Relaxed structures: InP/Hg0.5Cd0.5S on InP(110)

Each layer is strained to the substrate's lattice, and an alloy is one quasirandom cell.

A superlattice of the two layers (Cd16Hg16In32P32S32), relaxed in r2SCAN:
128
Lattice="8.3226 0 0 0 11.77 0 0 0 33.2929" pbc="T T T"
P 6.243 4.467 1.016
P 2.082 10.366 1.026
P 6.242 10.364 1.023
In 0 0.027 1.085
In 4.162 0.028 1.09
P 2.08 4.536 1.108
In 4.193 5.933 1.1
In 8.291 5.935 1.103
P 4.166 1.581 3.109
P 8.319 1.579 3.105
In 6.243 3.061 3.123
P 4.165 7.476 3.117
P 8.32 7.477 3.122
In 2.081 8.948 3.12
In 6.243 8.955 3.124
In 2.08 3.039 3.156
In 0 0.111 5.191
In 4.162 0.112 5.195
P 2.081 4.527 5.222
P 6.242 4.523 5.209
In 4.163 5.996 5.194
In 8.321 5.996 5.198
P 2.081 10.41 5.208
P 6.242 10.413 5.212
P 0 1.585 7.27
P 4.161 1.584 7.277
In 2.081 3.054 7.296
In 6.242 3.054 7.287
P 0 7.472 7.275
P 4.161 7.471 7.271
In 2.081 8.941 7.285
In 6.242 8.941 7.287
In 0 0.113 9.346
In -0.001 5.998 9.349
In 4.162 5.998 9.346
In 4.161 0.113 9.356
P 2.081 4.529 9.372
P 6.242 4.528 9.367
P 2.08 10.413 9.365
P 6.242 10.413 9.367
P -0.001 1.589 11.419
P 4.161 1.586 11.433
In 6.24 3.057 11.448
P 0 7.471 11.426
P 4.161 7.474 11.421
In 2.08 8.943 11.445
In 6.242 8.943 11.447
In 2.082 3.057 11.451
In 0 0.115 13.491
In 4.16 0.137 13.526
P 2.083 4.524 13.54
P 6.238 4.525 13.539
In 0 5.988 13.493
In 4.16 5.995 13.488
P 2.084 10.423 13.526
P 6.237 10.424 13.527
P 0 1.598 15.547
P 4.161 1.526 15.641
In 2.112 2.999 15.584
In 6.21 2.999 15.583
P 0 7.467 15.553
P 4.16 7.465 15.556
In 2.08 8.904 15.566
In 6.241 8.902 15.564
Hg 8.319 0.099 17.481
Hg 0 5.955 17.484
Hg 4.164 5.967 17.499
Cd 4.162 11.738 17.634
S 6.242 4.349 17.706
S 2.082 4.354 17.703
S 2.071 10.232 17.7
S 6.249 10.222 17.705
S 4.16 1.314 19.79
S 8.321 1.307 19.78
Hg 2.071 2.799 19.764
Hg 6.249 2.8 19.772
S 4.184 7.218 19.778
S 8.31 7.223 19.756
Hg 2.086 8.675 19.785
Cd 6.247 8.697 19.771
S 2.088 4.296 21.839
Cd 4.16 5.758 21.846
Hg 8.313 5.764 21.847
S 6.241 10.166 21.841
S 6.225 4.283 21.859
S 2.085 10.18 21.861
Cd 4.167 11.633 21.869
Cd 8.321 11.622 21.854
S 4.183 1.329 23.941
S 8.31 1.338 23.917
Hg 2.086 2.807 23.92
Cd 6.245 2.814 23.926
S 4.16 7.238 23.913
S 8.319 7.256 23.935
Cd 2.083 8.696 23.924
Cd 6.235 8.704 23.92
S 2.082 4.285 26.014
S 6.244 4.277 26
Hg 0 5.773 26.02
Hg 4.164 5.777 26.014
S 2.094 10.171 25.993
S 6.218 10.153 26.006
Cd 4.161 11.648 26.019
Hg 8.312 11.634 26.01
S 4.16 1.311 28.111
S 8.32 1.322 28.117
Hg 2.081 2.809 28.099
Hg 6.238 2.812 28.089
S 4.179 7.232 28.124
S 8.314 7.249 28.115
Hg 2.091 8.718 28.093
Cd 6.242 8.717 28.092
S 2.092 4.277 30.188
S 6.222 4.284 30.183
Hg 0.004 5.737 30.176
Cd 4.151 5.751 30.179
S 2.083 10.184 30.193
S 6.242 10.18 30.167
Cd 0.002 11.637 30.195
Cd 4.161 11.641 30.198
S 0.009 1.396 32.25
S 4.163 7.28 32.25
S 4.156 1.396 32.253
Cd 6.246 2.901 32.322
S 8.321 7.295 32.266
Cd 2.085 8.807 32.333
Cd 6.238 8.818 32.317
Hg 2.082 3.027 32.475
